Relaxed structures: P42/mnm SnO2(100) on F-43m ZnS(110)

4 cells of SnO2(100) on 3 of ZnS(110), with [001] along [1-1-2]; the film is strained by +2.6% and −2.1% in the plane and −0.1% along its normal. The learned potential PET-MAD placed the film on the substrate, for up to three pairs of terminations. DFT then relaxed up to 6 Å on each side of the interface, with the rest of the substrate held and the rest of the film rigid, and the same atoms of each slab alone.

The strained slab of P42/mnm SnO2(100) alone (64 O and 32 Sn atoms), relaxed in r2SCAN+rVV10:
96
Lattice="3.7975 5.3705 0 -7.595 5.3705 0 0 0 32" pbc="T T F"
O -1.248 3.372 6.655
O -5.046 6.057 6.655
O 0.651 6.057 6.655
O -3.147 8.742 6.655
Sn -1.706 1.682 7.665
Sn -5.504 4.367 7.665
Sn 0.193 4.367 7.665
Sn -3.605 7.052 7.665
O 0.131 2.397 8.532
O -3.667 5.082 8.532
O 2.029 5.082 8.532
O -1.768 7.767 8.532
O -2.776 2.438 9.189
O -6.574 5.124 9.189
O -0.877 5.124 9.189
O -4.675 7.809 9.189
Sn -2.597 4.326 10.074
Sn -6.395 7.011 10.074
Sn -0.698 7.011 10.074
Sn -4.496 9.696 10.074
O -0.49 0.822 10.983
O -4.288 3.507 10.983
O 1.409 3.507 10.983
O -2.389 6.192 10.982
O -1.435 3.504 11.525
O -5.232 6.189 11.525
O 0.464 6.189 11.525
O -3.333 8.874 11.525
Sn -1.652 1.643 12.44
Sn -5.45 4.328 12.44
Sn 0.246 4.328 12.44
Sn -3.551 7.013 12.44
O 0.011 2.486 13.383
O -3.787 5.171 13.383
O 1.91 5.171 13.383
O -1.888 7.856 13.383
O -2.838 2.487 13.87
O -6.635 5.173 13.87
O -0.939 5.173 13.87
O -4.737 7.858 13.87
Sn -2.601 4.327 14.813
Sn -6.399 7.013 14.813
Sn -0.702 7.013 14.813
Sn -4.5 9.698 14.813
O -0.468 0.801 15.755
O -4.265 3.487 15.755
O 1.431 3.487 15.755
O -2.367 6.172 15.755
O -1.418 3.486 16.245
O -5.216 6.171 16.245
O 0.48 6.171 16.245
O -3.317 8.857 16.245
Sn -1.652 1.643 17.187
Sn -5.45 4.328 17.187
Sn 0.246 4.328 17.187
Sn -3.551 7.013 17.187
O 0.011 2.486 18.131
O -3.787 5.171 18.131
O 1.91 5.171 18.131
O -1.888 7.856 18.131
O -2.838 2.487 18.617
O -6.635 5.173 18.617
O -0.939 5.173 18.617
O -4.737 7.858 18.617
Sn -2.601 4.327 19.561
Sn -6.399 7.013 19.561
Sn -0.702 7.013 19.561
Sn -4.5 9.698 19.561
O -0.484 0.818 20.474
O -4.282 3.504 20.474
O 1.415 3.504 20.474
O -2.383 6.189 20.474
O -1.437 3.507 21.019
O -5.234 6.192 21.019
O 0.462 6.192 21.019
O -3.335 8.878 21.019
Sn -1.646 1.64 21.93
Sn -5.443 4.326 21.93
Sn 0.253 4.326 21.93
Sn -3.544 7.011 21.93
O 0.07 2.442 22.815
O -3.728 5.128 22.815
O 1.968 5.128 22.815
O -1.829 7.813 22.815
O -2.719 2.402 23.469
O -6.516 5.087 23.469
O -0.82 5.087 23.469
O -4.617 7.772 23.469
Sn 1.147 1.683 24.341
Sn -2.651 4.368 24.341
Sn 3.046 4.368 24.341
Sn -0.752 7.053 24.341
O -0.283 0.681 25.356
O -4.08 3.366 25.356
O 1.616 3.366 25.356
O -2.181 6.051 25.356
